Relaxed surfaces of LiSnPd2 (Fm-3m)

Miller indices refer to the conventional cell with roughly a = 6.3 Å. A slab's termination, or an adsorbate's site, needn't be the most stable one. Unless it was free, the lattice is the bulk crystal's, which may come from another functional.

A (110) slab (7 Li, 14 Pd and 7 Sn atoms), relaxed in r2SCAN:
28
Lattice="4.4501 0 0 0 6.2934 0 0 0 27.6303" pbc="T T F"
Li 0 0 6.968
Sn 0 3.147 7.04
Pd 2.225 1.714 7.366
Pd 2.225 4.579 7.366
Pd 0 1.582 9.344
Pd 0 4.711 9.344
Sn 2.225 0 9.367
Li 2.225 3.147 9.474
Li 0 0 11.583
Pd 2.225 1.562 11.585
Sn 0 3.147 11.592
Pd 2.225 4.731 11.585
Sn 2.225 0 13.815
Pd 0 1.565 13.815
Li 2.225 3.147 13.815
Pd 0 4.729 13.815
Li 0 0 16.048
Pd 2.225 1.562 16.045
Sn 0 3.147 16.038
Pd 2.225 4.731 16.045
Li 2.225 3.147 18.157
Sn 2.225 0 18.264
Pd 0 1.582 18.286
Pd 0 4.711 18.286
Pd 2.225 1.714 20.265
Pd 2.225 4.579 20.265
Sn 0 3.147 20.59
Li 0 0 20.662

A (111) slab (4 Li, 8 Pd and 4 Sn atoms), relaxed in r2SCAN with the first 6 atoms held:
16
Lattice="4.4501 0 0 -2.2251 3.8539 0 0 0 27.9056" pbc="T T F"
Sn 2.225 1.285 11.682
Pd 0 0 12.59
Li 0 2.569 13.499
Pd 2.225 1.285 14.407
Sn 0 0 15.315
Pd 0 2.569 16.224
Pd 0 0 7.501
Sn 0 2.569 8.047
Pd 2.225 1.285 8.945
Li 0 0 9.968
Pd 0 2.569 10.782
Li 2.225 1.285 17.028
Pd 0 0 18.013
Sn 0 2.569 19.001
Pd 2.225 1.285 19.529
Li 0 0 20.659

A (331) slab (16 Li, 32 Pd and 16 Sn atoms), relaxed in r2SCAN:
64
Lattice="4.4501 0 0 0 19.3976 0 0 0 25.8304" pbc="T T F"
Li 0 0.041 7.178
Sn 2.225 6.516 7.839
Pd 0 7.925 7.809
Sn 0 16.322 7.775
Pd 2.225 17.771 7.797
Li 2.225 3.522 8.393
Li 0 13.232 8.416
Pd 2.225 14.99 8.399
Pd 0 5.155 8.461
Sn 2.225 0.622 9.172
Pd 0 2.089 9.182
Sn 0 10.182 9.162
Pd 2.225 11.633 9.19
Pd 2.225 8.663 9.594
Pd 0 18.447 9.61
Li 2.225 16.887 10.119
Li 0 7.13 10.158
Pd 2.225 5.59 10.439
Pd 0 15.318 10.358
Sn 2.225 13.772 10.722
Sn 0 4.115 10.874
Pd 0 12.18 11.073
Pd 2.225 2.55 11.153
Li 2.225 10.654 11.534
Li 0 1.01 11.566
Pd 2.225 18.954 11.719
Pd 0 9.218 11.757
Sn 0 17.398 12.148
Sn 2.225 7.685 12.168
Pd 2.225 15.832 12.499
Pd 0 6.162 12.631
Li 0 14.275 12.85
Li 2.225 4.612 12.98
Pd 2.225 12.725 13.2
Pd 0 3.055 13.331
Sn 2.225 1.489 13.682
Sn 0 11.202 13.662
Pd 2.225 9.669 14.074
Pd 0 19.331 14.111
Li 0 8.233 14.297
Li 2.225 17.878 14.265
Pd 0 16.337 14.677
Pd 2.225 6.707 14.758
Sn 2.225 14.773 14.956
Sn 0 5.115 15.108
Pd 0 13.297 15.391
Pd 2.225 3.569 15.473
Li 0 2 15.711
Li 2.225 11.757 15.673
Pd 2.225 0.44 16.221
Pd 0 10.224 16.236
Pd 0 7.254 16.641
Pd 2.225 16.798 16.648
Sn 2.225 8.705 16.669
Sn 0 18.265 16.658
Pd 0 3.897 17.431
Li 2.225 5.655 17.414
Pd 2.225 13.732 17.369
Li 0 15.365 17.438
Pd 0 1.117 18.034
Pd 2.225 10.962 18.022
Sn 0 12.371 17.991
Sn 2.225 2.565 18.056
Li 2.225 18.846 18.653

A (221) slab (10 Li, 20 Pd and 10 Sn atoms), relaxed in r2SCAN:
40
Lattice="4.4501 0 0 0 13.3503 0 0 0 24.769" pbc="T T F"
Pd 2.225 4.233 7.571
Li 2.225 9.654 7.643
Sn 0 2.838 7.662
Pd 2.225 1.538 8.435
Li 0 13.272 8.392
Pd 0 8.025 8.504
Sn 2.225 6.603 8.698
Pd 0 5.114 9.272
Pd 2.225 11.979 9.352
Sn 0 10.49 9.464
Li 2.225 3.66 10.011
Pd 2.225 8.956 10.168
Pd 0 2.172 10.33
Li 0 7.36 10.885
Sn 2.225 0.782 10.969
Pd 0 12.613 11.23
Pd 2.225 5.919 11.347
Li 2.225 11.142 11.816
Sn 0 4.387 11.918
Pd 0 9.703 12.105
Pd 2.225 2.906 12.664
Sn 2.225 8.222 12.851
Li 0 1.467 12.953
Pd 0 6.689 13.422
Pd 2.225 13.346 13.539
Sn 0 11.827 13.8
Li 2.225 5.248 13.884
Pd 2.225 10.436 14.439
Pd 0 3.653 14.601
Li 0 8.949 14.758
Sn 2.225 2.119 15.305
Pd 0 0.629 15.417
Pd 2.225 7.495 15.497
Sn 0 6.006 16.071
Pd 2.225 4.584 16.265
Pd 0 11.071 16.334
Li 2.225 12.686 16.377
Li 0 2.955 17.126
Sn 2.225 9.771 17.107
Pd 0 8.376 17.198
